Relaxed structures: Ca2LaAgF8

One point defect at a time was put into Ca2LaAgF8: Ca vacancy; Ag-on-Ca antisite. The perfect cell has 24 atoms. Its lattice was held, and the atoms relaxed.

Ca2LaAgF8 (I4/mmm), relaxed in PBEsol:
{"group": "I4/mmm", "cell": {"a": 5.547, "c": 11.247}, "sites": [["Ag", "2a", 0, 0, 0], ["Ca", "4d", 0, 0.5, 0.25], ["F", "16m", 0.2416, 0.2416, 0.3683], ["La", "2b", 0, 0, 0.5]]}

A neutral Ca vacancy in Ca2LaAgF8 (I4/mmm), 24-atom cell, spin-polarized, relaxed in r2SCAN:
{"group": "C222", "cell": {"a": 7.876, "b": 11.313, "c": 7.876}, "sites": [["Ag", "4k", 0.25, 0.25, 0.7434], ["Ca", "2a", 0, 0, 0], ["Ca", "2c", 0, 0.5, 0.5], ["Ca", "2d", 0, 0, 0.5], ["F", "8l", 0.0121, 0.1206, 0.7384], ["F", "8l", 0.0305, 0.3558, 0.7275], ["F", "8l", 0.2198, 0.1303, 0.0039], ["F", "8l", 0.2477, 0.3849, 0.473], ["La", "4k", 0.25, 0.25, 0.2375]]}

A neutral Ca vacancy in Ca2LaAgF8 (I4/mmm), 24-atom cell, spin-polarized, relaxed in PBEsol:
{"group": "C222", "cell": {"a": 7.845, "b": 11.247, "c": 7.845}, "sites": [["Ag", "4k", 0.25, 0.25, 0.7434], ["Ca", "2a", 0, 0, 0], ["Ca", "2c", 0, 0.5, 0.5], ["Ca", "2d", 0, 0, 0.5], ["F", "8l", 0.0237, 0.1223, 0.7377], ["F", "8l", 0.0309, 0.3569, 0.7256], ["F", "8l", 0.2198, 0.1275, 0.0126], ["F", "8l", 0.2495, 0.388, 0.4646], ["La", "4k", 0.25, 0.25, 0.2387]]}

A neutral Ag-on-Ca antisite in Ca2LaAgF8 (I4/mmm), 24-atom cell, spin-polarized, relaxed in r2SCAN:
{"group": "C222", "cell": {"a": 7.876, "b": 11.313, "c": 7.876}, "sites": [["Ag", "2b", 0, 0.5, 0], ["Ag", "4k", 0.25, 0.25, 0.7478], ["Ca", "2a", 0, 0, 0], ["Ca", "2c", 0, 0.5, 0.5], ["Ca", "2d", 0, 0, 0.5], ["F", "8l", 0.0036, 0.1187, 0.2531], ["F", "8l", 0.009, 0.3705, 0.7397], ["F", "8l", 0.24, 0.1226, 0.0061], ["F", "8l", 0.2497, 0.1179, 0.4881], ["La", "4k", 0.25, 0.25, 0.2463]]}

A neutral Ag-on-Ca antisite in Ca2LaAgF8 (I4/mmm), 24-atom cell, spin-polarized, relaxed in PBEsol:
{"group": "C222", "cell": {"a": 7.845, "b": 11.247, "c": 7.845}, "sites": [["Ag", "2b", 0, 0.5, 0], ["Ag", "4k", 0.25, 0.25, 0.7479], ["Ca", "2a", 0, 0, 0], ["Ca", "2c", 0, 0.5, 0.5], ["Ca", "2d", 0, 0, 0.5], ["F", "8l", 0.0047, 0.1187, 0.2532], ["F", "8l", 0.0085, 0.3705, 0.7408], ["F", "8l", 0.2403, 0.1226, 0.0067], ["F", "8l", 0.2496, 0.382, 0.4874], ["La", "4k", 0.25, 0.25, 0.2463]]}
